Relaxed surfaces of BaCa2Sr2Ge2N6 (C2/m)

Miller indices refer to the conventional cell with roughly a = 6.6 Å, b = 10.5 Å, c = 12.9 Å, beta = 99.3°. A slab's termination, or an adsorbate's site, needn't be the most stable one. Unless it was free, the lattice is the bulk crystal's, which may come from another functional.

A (11-2) slab (6 Ba, 12 Ca, 12 Ge, 36 N and 12 Sr atoms), relaxed in r2SCAN:
78
Lattice="6.2269 0 0 -0.4625 15.5807 0 0 0 28.3442" pbc="T T F"
Sr 3.146 7.612 8.006
Ba 1.657 4.058 8.199
N 4.343 5.158 8.455
Ca 4.063 12.108 8.539
Sr 0.051 15.522 8.512
N 1.493 13.256 8.561
N 1.03 6.679 8.728
N 2.335 10.14 8.687
Ca 0.27 8.952 9.034
N 5.857 2.227 9.159
Ge 1.335 11.57 9.362
Ge 5.597 6.196 9.455
N 4.264 14.342 9.524
Ge 4.774 3.677 9.611
N 5.815 11.117 9.881
N 4.689 7.731 9.995
Ge 2.508 13.957 10.016
N 3.193 3.155 10.438
Ca 4.193 0.93 10.522
N 1.545 15.394 10.704
N 5.839 4.846 10.835
Sr 3.669 9.812 10.874
Ca -0.265 13.505 10.883
Ba 2.478 5.937 11.05
N 2.332 12.262 10.989
Sr 1.078 2.297 11.31
Sr 0.514 10.878 12.506
Ba 5.387 7.209 12.717
N 5.448 0.955 12.941
Sr 4.209 3.468 12.89
N 1.913 8.388 12.894
Ca 1.444 15.239 13.064
N 5.785 13.419 13.195
N 4.568 10.033 13.313
Ca 3.59 12.305 13.312
N 3.138 5.553 13.715
N 1.982 2.108 13.868
Ge 4.848 14.859 13.892
Ge 2.975 9.513 14.083
Ge 2.147 7.022 14.261
Ge 0.273 1.676 14.452
N 3.14 14.427 14.476
N 1.984 10.982 14.629
Ca 1.532 4.23 15.032
N 0.554 6.502 15.031
N 5.564 3.116 15.149
Ca 3.678 1.296 15.28
N 0.136 -0.001 15.403
N 3.209 8.147 15.451
Sr 0.913 13.067 15.454
Ba -0.265 9.326 15.627
Sr 4.608 5.657 15.838
Sr 4.044 14.238 17.034
Ba 2.644 10.598 17.294
N 2.79 4.273 17.355
Ca 5.387 3.03 17.461
Sr 1.453 6.723 17.47
N 5.51 11.688 17.509
N 3.577 1.141 17.641
Ca 1.391 0.024 17.822
N 1.929 13.38 17.906
Ge 2.614 2.578 18.328
N 0.433 8.803 18.349
N 5.534 5.418 18.463
Ge 0.348 12.858 18.733
N 0.858 2.193 18.82
Ge 5.752 10.339 18.889
Ge 3.787 4.965 18.982
N 5.492 14.307 19.185
Ca 4.852 7.583 19.311
N 4.092 9.856 19.616
N 2.787 6.395 19.657
Sr 5.071 1.013 19.832
N 3.629 3.279 19.783
Ca 1.059 4.427 19.805
N 0.779 11.377 19.889
Ba 3.465 12.476 20.145
Sr 1.976 8.923 20.338

A (132) slab (8 Ba, 16 Ca, 16 Ge, 48 N and 16 Sr atoms), relaxed in r2SCAN:
104
Lattice="11.2395 0 0 -2.5491 14.5596 0 0 0 25.5496" pbc="T T F"
Ge 0.525 7.538 8.149
Ca 5.824 8.43 8.2
Ge 7.605 0.029 8.311
N 3.898 13.275 8.276
N -0.864 6.444 8.353
Sr 8.385 4.518 8.454
Sr 2.14 11.576 8.468
Ba 0.844 0.734 8.59
N -0.058 12.973 8.633
Ba 4.414 0.896 8.75
N 6.396 6.226 8.709
N 2.175 6.822 8.662
Ca -1.471 10.912 8.694
N 2.897 2.996 8.758
Sr 0.835 4.408 8.754
Ca 4.133 5.028 8.757
N 7.252 1.745 8.907
N 0.727 9.213 8.913
N 7.682 9.734 8.852
Sr 5.925 11.601 9.005
N 6.739 14.34 9.044
N 3.962 9.618 9.072
N 10.215 2.862 9.21
Ca 8.607 7.661 9.362
Ge 2.585 8.504 9.523
Ge 9.034 1.595 9.748
Ge 6.281 6.019 10.538
Ge -0.276 12.964 10.461
Ca 0.337 6.925 10.898
N -1.501 11.672 10.977
N 4.878 4.93 11.081
N 1.865 0.155 11.241
Sr 2.827 2.909 11.209
N 8.002 5.239 11.151
Ba 4.116 13.798 11.334
Sr 6.538 2.872 11.364
N 2.42 8.241 11.371
Ca 4.598 9.41 11.433
Ca 10.016 3.663 11.525
N 0.967 4.807 11.491
Sr 7.992 10.022 11.451
N 5.848 11.535 11.479
N 1.368 12.723 11.516
N 8.772 1.52 11.557
N 6.527 7.577 11.646
Sr 0.508 10.116 11.576
N 9.65 7.935 11.68
Ba 7.761 13.692 11.688
N 4.76 1.224 11.77
Ca 3.155 6.081 12.116
Ge 8.258 6.846 12.217
Ge 0.973 14.492 12.233
Ge 0.878 4.587 13.332
Ge 5.613 11.501 13.317
Ca 5.98 5.352 13.434
N 4.376 10.209 13.78
N -0.515 3.498 13.869
N 2.608 3.856 13.903
Ba -1.175 12.301 13.862
Sr 8.628 1.317 13.974
Ca -0.88 7.77 14.025
N 0.364 9.913 13.993
N 5.218 13.269 14.033
Sr 1.144 1.411 14.098
Ca 4.538 2.023 14.117
N 8.168 6.626 14.058
N 0.738 14.458 14.07
N 6.716 3.192 14.179
Sr 2.597 8.561 14.185
Ba 2.471 12.194 14.215
Sr 6.309 8.524 14.34
N 7.271 11.278 14.309
N 1.134 6.194 14.398
N 4.257 6.503 14.469
N 8.088 14.321 14.572
Ca 8.799 4.508 14.652
Ge 2.855 5.414 15.012
Ge 6.862 13.028 15.089
Ge 0.102 9.838 15.801
Ge 6.55 2.929 16.026
Ca 0.529 3.772 16.187
N -1.079 8.571 16.339
N 5.174 1.815 16.477
N -0.153 11.653 16.505
Sr 0.662 14.391 16.545
N 8.408 2.22 16.636
N 1.884 9.688 16.643
N 1.453 1.699 16.698
N 2.74 5.207 16.841
Ca 5.002 6.405 16.792
Sr 8.3 7.025 16.796
N 6.238 8.437 16.792
Ba 4.722 10.537 16.8
Ca 10.606 0.521 16.855
N 6.961 4.611 16.887
N 6.644 13.02 16.917
Ba 8.291 10.699 16.96
Sr 0.75 6.915 17.096
Sr 4.446 14.417 17.082
N 9.999 4.989 17.197
Ge 1.53 11.404 17.239
Ca 3.311 3.004 17.35
N 2.689 12.718 17.273
Ge 8.611 3.895 17.401

A (11-1) slab (4 Ba, 8 Ca, 8 Ge, 24 N and 8 Sr atoms), relaxed in r2SCAN:
52
Lattice="6.2269 0 0 2.2492 13.0816 0 0 0 28.0525" pbc="T T F"
Sr 5.49 4.16 8.003
N 3.631 2.795 8.631
Ge 2.088 2.034 9.188
Ca 2.708 4.867 9.416
N 4.872 6.006 9.46
N 0.838 3.32 9.619
N 1.854 0.493 10.047
Ca 6.716 7.983 10.044
Ba 5.14 1.202 10.302
N 4.205 8.955 10.484
Ge 3.964 7.118 10.644
N 2.202 6.535 10.978
Sr 3.284 11.334 11.041
Sr 6.212 4.913 11.476
N 6.942 9.62 11.725
Ge 5.225 9.074 12.111
Ba 1.785 1.805 12.435
N 4.99 7.142 12.382
Ca 2.435 8.516 12.683
N 8.17 12.968 12.678
N 4.679 2.816 12.826
N 4.313 10.22 13.242
Sr 3.12 5.49 13.399
Ca 6.58 11.274 13.417
Ge 4.902 1.075 13.68
N 1.008 4.294 13.819
N 3.31 0.316 14.233
Ge 5.643 3.535 14.372
Ca 6.214 6.418 14.635
Sr 3.448 12.202 14.653
N 2.255 7.472 14.81
N 5.866 1.795 15.227
N 4.625 4.724 15.374
Ca 4.133 9.176 15.37
Ba 2.533 2.806 15.617
N 7.805 10.55 15.67
Ge 7.569 8.619 15.942
N 5.853 8.072 16.328
Sr 6.582 12.779 16.576
Sr 3.284 6.359 17.011
N 4.365 11.157 17.074
Ge 2.604 10.575 17.408
N 2.363 8.737 17.568
Ba 5.406 3.408 17.75
N 2.465 4.117 18.005
Ca 6.079 9.709 18.009
N 3.48 1.291 18.434
N 7.923 11.686 18.593
Ca 3.86 12.825 18.637
Ge 2.231 2.577 18.865
N 0.687 1.816 19.422
Sr 5.055 0.451 20.05
